Relaxed crystal structures

YScGa3 (Cmcm), relaxed in r2SCAN:
{"group": "Cmcm", "cell": {"a": 4.095, "b": 24.721, "c": 4.06}, "sites": [["Y", "4c", 0, 0.0753, 0.25], ["Sc", "4c", 0, 0.7958, 0.25], ["Ga", "4c", 0, 0.3767, 0.25], ["Ga", "4c", 0, 0.4749, 0.25], ["Ga", "4c", 0, 0.6814, 0.25]]}

YScGe3 (P63/mmc), relaxed in r2SCAN:
{"group": "P6_3/mmc", "cell": {"a": 6.331, "c": 6.069}, "sites": [["Y", "2d", "1/3", "2/3", 0.75], ["Sc", "2a", 0, 0, 0], ["Ge", "6h", 0.2027, 0.4054, 0.25]]}

YScBe7 (R-3m), relaxed in r2SCAN:
{"group": "R-3m", "cell": {"a": 4.758, "c": 33.317}, "sites": [["Y", "6c", 0, 0, 0.0536], ["Sc", "6c", 0, 0, 0.1514], ["Be", "3b", 0, 0, 0.5], ["Be", "6c", 0, 0, 0.2791], ["Be", "6c", 0, 0, 0.3878], ["Be", "9e", 0.5, 0, 0], ["Be", "18h", 0.4992, 0.5008, 0.1087]]}

YSc2Ga4 (I4/mmm), relaxed in r2SCAN:
{"group": "I4/mmm", "cell": {"a": 6.791, "c": 6.042}, "sites": [["Y", "2a", 0, 0, 0], ["Sc", "4d", 0, 0.5, 0.25], ["Ga", "8h", 0.3082, 0.3082, 0]]}

YScSi (I4/mmm), relaxed in PBEsol:
{"group": "I4/mmm", "cell": {"a": 4.164, "c": 15.275}, "sites": [["Y", "4e", 0, 0, 0.323], ["Sc", "4c", 0, 0.5, 0], ["Si", "4e", 0, 0, 0.1279]]}

YScSn (I4/mmm), relaxed in PBEsol:
{"group": "I4/mmm", "cell": {"a": 4.382, "c": 16.027}, "sites": [["Y", "4e", 0, 0, 0.3263], ["Sc", "4c", 0, 0.5, 0], ["Sn", "4e", 0, 0, 0.1308]]}

YSc2Si2 (I4/mmm), relaxed in r2SCAN:
{"group": "I4/mmm", "cell": {"a": 4.24, "c": 11.81}, "sites": [["Y", "2a", 0, 0, 0], ["Sc", "4d", 0, 0.5, 0.25], ["Si", "4e", 0, 0, 0.3993]]}

YScGa2 (Cmcm), relaxed in r2SCAN:
{"group": "Cmcm", "cell": {"a": 4.247, "b": 19.488, "c": 4.225}, "sites": [["Y", "4c", 0, 0.0935, 0.25], ["Sc", "4c", 0, 0.7505, 0.25], ["Ga", "4c", 0, 0.3448, 0.25], ["Ga", "4c", 0, 0.4686, 0.25]]}

YScGa (I4/mmm), relaxed in r2SCAN:
{"group": "I4/mmm", "cell": {"a": 4.284, "c": 15.759}, "sites": [["Y", "4e", 0, 0, 0.325], ["Sc", "4c", 0, 0.5, 0], ["Ga", "4e", 0, 0, 0.1281]]}
